Relaxed structures from a DFT study of N on O's site next to a vacancy of O in In2O3 (Ia-3)

They can include metastable forms, forms that only their symmetry keeps from distorting, and reference structures, such as a clean host or a free molecule. Many lattices were held, and may come from another functional. Learned potentials proposed many of the starting structures, and made any amorphous part.

A supercell with the defect (32 In, 1 N and 46 O atoms, charge +1), relaxed in r2SCAN:
79
Lattice="0 10.157 0 0 0 -10.157 -10.157 0 0" pbc="T T T"
In -7.618 2.907 -10.153
In -2.495 2.204 -10.13
In -5.073 5.081 -10.134
In -0.009 5.073 -10.145
In -2.539 7.267 -10.149
In -7.691 7.881 -10.09
In -4.964 0.04 -10.01
O -6.487 1.327 -9.191
O -3.65 3.737 -9.179
O -8.737 6.358 -9.153
O -1.458 8.818 -9.225
O -6.068 8.735 -8.931
O -0.933 1.387 -8.825
O -9.194 3.639 -8.81
O -4.117 6.511 -8.816
O -3.697 1.013 -8.66
O -6.421 4.109 -8.73
O -1.353 6.042 -8.724
O -8.849 9.151 -8.639
In -5.087 2.56 -7.935
In -0.029 7.593 -7.943
In -7.303 0.003 -7.614
In -7.977 5.046 -7.593
In -2.878 5.072 -7.603
In -2.164 10.145 -7.611
In -0.008 2.534 -7.274
In -5.075 7.609 -7.283
O -8.822 0.983 -6.502
O -1.345 4.101 -6.494
O -6.418 6.035 -6.518
O -3.743 9.182 -6.514
O -6.059 1.422 -6.391
O -4.109 3.641 -6.407
O -9.205 6.482 -6.425
O -0.992 8.719 -6.427
O -6.486 8.805 -6.103
O -1.44 1.339 -6.043
O -8.736 3.733 -6.031
O -3.655 6.41 -6.041
In -7.632 2.19 -5.076
In -2.54 2.877 -5.062
In -5.083 5.044 -5.096
In -0.002 5.078 -5.075
In -7.634 7.27 -5.124
In -2.523 7.946 -5.082
In -5.08 10.145 -5.087
In -0.027 10.155 -5.104
O -8.754 8.824 -4.24
O -3.684 1.338 -4.091
O -6.495 3.686 -4.093
O -1.401 6.43 -4.091
O -9.212 1.452 -3.763
O -6.044 6.471 -3.777
O -0.961 3.645 -3.735
O -8.795 6.047 -3.677
O -4.117 8.717 -3.737
O -3.734 4.113 -3.639
O -1.351 9.188 -3.642
O -6.403 0.862 -3.536
In -5.075 2.541 -2.852
In -10.092 7.635 -2.854
In -8.075 0.035 -2.612
In -7.282 5.088 -2.552
In -2.89 0.005 -2.538
In -2.144 5.067 -2.55
In -4.926 7.431 -2.294
In -10.153 2.557 -2.181
O -1.355 0.964 -1.42
O -8.809 4.156 -1.419
O -3.676 5.989 -1.399
N -8.964 8.754 -1.369
O -4.131 1.4 -1.295
O -6.041 3.706 -1.336
O -0.962 6.522 -1.324
O -8.73 1.414 -0.969
O -1.414 3.738 -0.96
O -6.423 6.547 -1.015
O -3.834 8.788 -0.988
In -10.104 10.117 -0.034

A supercell with the defect (32 In, 1 N and 46 O atoms, charge +1), relaxed in HSE06:
79
Lattice="0 10.157 0 0 0 -10.157 -10.157 0 0" pbc="T T T"
In -7.617 2.907 -10.154
In -2.494 2.208 -10.131
In -5.069 5.08 -10.131
In -0.007 5.075 -10.144
In -2.535 7.267 -10.146
In -7.696 7.882 -10.093
In -4.953 0.043 -9.998
O -6.48 1.328 -9.185
O -3.647 3.738 -9.17
O -8.736 6.361 -9.151
O -1.46 8.819 -9.221
O -6.075 8.74 -8.937
O -0.94 1.386 -8.827
O -9.187 3.642 -8.812
O -4.111 6.51 -8.816
O -3.695 1.019 -8.655
O -6.418 4.104 -8.731
O -1.348 6.048 -8.721
O -8.852 9.15 -8.641
In -5.087 2.561 -7.929
In -0.027 7.595 -7.94
In -7.307 0.003 -7.615
In -7.973 5.048 -7.595
In -2.873 5.071 -7.6
In -2.166 10.143 -7.61
In -0.01 2.535 -7.28
In -5.075 7.607 -7.284
O -8.826 0.99 -6.505
O -1.345 4.092 -6.49
O -6.417 6.039 -6.516
O -3.747 9.174 -6.513
O -6.067 1.417 -6.389
O -4.105 3.641 -6.404
O -9.2 6.478 -6.427
O -1.001 8.717 -6.428
O -6.486 8.802 -6.109
O -1.442 1.336 -6.049
O -8.737 3.736 -6.041
O -3.654 6.406 -6.046
In -7.635 2.195 -5.082
In -2.542 2.872 -5.06
In -5.081 5.041 -5.095
In -0.001 5.078 -5.075
In -7.635 7.27 -5.125
In -2.522 7.942 -5.081
In -5.083 10.138 -5.086
In -0.031 10.155 -5.109
O -8.762 8.825 -4.246
O -3.692 1.332 -4.086
O -6.495 3.68 -4.088
O -1.397 6.428 -4.086
O -9.213 1.46 -3.771
O -6.044 6.462 -3.774
O -0.967 3.647 -3.735
O -8.792 6.055 -3.68
O -4.111 8.709 -3.737
O -3.735 4.103 -3.637
O -1.352 9.184 -3.644
O -6.409 0.852 -3.537
In -5.081 2.535 -2.85
In -10.09 7.639 -2.849
In -8.091 0.044 -2.624
In -7.281 5.091 -2.553
In -2.143 5.066 -2.55
In -2.89 0.004 -2.539
In -4.913 7.421 -2.296
In -10.153 2.564 -2.18
O -1.357 0.972 -1.422
O -8.807 4.161 -1.418
O -3.67 5.989 -1.394
N -8.957 8.767 -1.372
O -4.128 1.397 -1.292
O -6.045 3.713 -1.335
O -0.966 6.521 -1.322
O -8.734 1.424 -0.977
O -1.409 3.74 -0.963
O -6.413 6.558 -1.019
O -3.837 8.791 -0.993
In -10.106 10.119 -0.038

A supercell with the defect (32 In, 1 N and 46 O atoms, charge +1), relaxed in PBEsol:
79
Lattice="0 10.157 0 0 0 -10.157 -10.157 0 0" pbc="T T T"
In -7.618 2.908 -10.155
In -2.495 2.202 -10.129
In -5.073 5.081 -10.132
In -0.009 5.072 -10.144
In -2.537 7.266 -10.148
In -7.694 7.884 -10.094
In -4.962 0.038 -10.009
O -6.484 1.328 -9.191
O -3.651 3.735 -9.176
O -8.74 6.36 -9.151
O -1.453 8.817 -9.223
O -6.072 8.736 -8.932
O -0.933 1.383 -8.825
O -9.192 3.64 -8.81
O -4.113 6.508 -8.815
O -3.697 1.015 -8.658
O -6.421 4.107 -8.731
O -1.352 6.043 -8.725
O -8.849 9.151 -8.644
In -5.087 2.56 -7.936
In -0.028 7.593 -7.944
In -7.302 0.004 -7.616
In -7.977 5.046 -7.592
In -2.878 5.071 -7.601
In -2.163 10.142 -7.611
In -0.008 2.533 -7.274
In -5.075 7.609 -7.284
O -8.822 0.984 -6.5
O -1.345 4.096 -6.489
O -6.418 6.037 -6.517
O -3.742 9.178 -6.51
O -6.062 1.419 -6.394
O -4.106 3.642 -6.407
O -9.203 6.478 -6.427
O -0.994 8.718 -6.426
O -6.485 8.804 -6.106
O -1.44 1.339 -6.046
O -8.738 3.731 -6.033
O -3.657 6.41 -6.042
In -7.632 2.19 -5.075
In -2.54 2.876 -5.061
In -5.082 5.045 -5.096
In -0.001 5.077 -5.074
In -7.634 7.269 -5.126
In -2.523 7.946 -5.08
In -5.081 10.144 -5.089
In -0.028 10.156 -5.104
O -8.756 8.824 -4.239
O -3.688 1.337 -4.089
O -6.494 3.689 -4.092
O -1.396 6.432 -4.088
O -9.215 1.453 -3.764
O -6.046 6.47 -3.776
O -0.962 3.647 -3.733
O -8.794 6.052 -3.68
O -4.115 8.72 -3.736
O -3.734 4.11 -3.639
O -1.35 9.186 -3.642
O -6.407 0.867 -3.546
In -5.077 2.541 -2.853
In -10.091 7.638 -2.854
In -8.074 0.037 -2.616
In -7.281 5.091 -2.552
In -2.142 5.068 -2.55
In -2.891 0.005 -2.538
In -4.923 7.431 -2.292
In -10.152 2.558 -2.178
O -1.355 0.968 -1.418
O -8.809 4.157 -1.417
O -3.676 5.987 -1.396
N -8.966 8.76 -1.371
O -4.13 1.396 -1.296
O -6.044 3.709 -1.337
O -0.963 6.52 -1.324
O -8.728 1.412 -0.973
O -1.412 3.737 -0.962
O -6.421 6.549 -1.016
O -3.828 8.788 -0.99
In -10.105 10.117 -0.037

A supercell with the defect (32 In, 1 N and 46 O atoms, charge +1), relaxed in RPBE:
79
Lattice="0 10.157 0 0 0 -10.157 -10.157 0 0" pbc="T T T"
In -7.621 2.913 -10.154
In -2.545 7.269 -10.155
In -2.496 2.198 -10.127
In -5.074 5.085 -10.135
In -0.016 5.07 -10.142
In -7.689 7.886 -10.09
In -4.982 0.043 -10.025
O -6.503 1.323 -9.197
O -3.643 3.742 -9.182
O -8.728 6.351 -9.157
O -1.468 8.825 -9.235
O -6.067 8.726 -8.937
O -0.926 1.39 -8.832
O -9.2 3.629 -8.813
O -4.12 6.521 -8.822
O -3.709 1.007 -8.653
O -6.417 4.112 -8.722
O -1.353 6.04 -8.718
O -8.856 9.155 -8.634
In -5.089 2.559 -7.938
In -0.032 7.591 -7.95
In -7.304 0.005 -7.615
In -7.981 5.042 -7.59
In -2.883 5.072 -7.602
In -2.161 10.142 -7.614
In -0.01 2.531 -7.27
In -5.076 7.613 -7.284
O -8.827 0.979 -6.506
O -1.341 4.101 -6.502
O -6.413 6.033 -6.531
O -3.745 9.183 -6.524
O -6.06 1.432 -6.385
O -4.111 3.631 -6.401
O -9.211 6.487 -6.423
O -0.988 8.709 -6.421
O -6.493 8.812 -6.102
O -1.45 1.331 -6.04
O -8.727 3.733 -6.023
O -3.65 6.405 -6.037
In -7.632 2.182 -5.066
In -2.54 2.878 -5.061
In -5.086 5.045 -5.096
In -0.003 5.075 -5.073
In -7.636 7.269 -5.129
In -2.523 7.947 -5.081
In -5.076 10.147 -5.092
In -0.026 10.155 -5.096
O -8.735 8.831 -4.236
O -3.673 1.335 -4.094
O -6.504 3.69 -4.091
O -1.407 6.426 -4.092
O -9.203 1.448 -3.756
O -6.051 6.487 -3.785
O -0.957 3.631 -3.738
O -8.802 6.046 -3.671
O -4.12 8.715 -3.745
O -3.74 4.12 -3.63
O -1.344 9.186 -3.629
O -6.375 0.845 -3.511
In -5.073 2.545 -2.852
In -10.088 7.638 -2.853
In -8.043 0.017 -2.595
In -7.282 5.092 -2.55
In -2.142 5.068 -2.55
In -2.892 0.006 -2.537
In -4.941 7.449 -2.292
In -10.148 2.551 -2.177
O -1.347 0.96 -1.428
O -8.818 4.159 -1.427
O -3.686 5.989 -1.41
N -8.965 8.743 -1.366
O -4.132 1.412 -1.291
O -6.042 3.701 -1.331
O -0.959 6.534 -1.319
O -8.708 1.398 -0.967
O -1.426 3.739 -0.96
O -6.433 6.547 -1.018
O -3.831 8.797 -0.992
In -10.102 10.11 -0.043
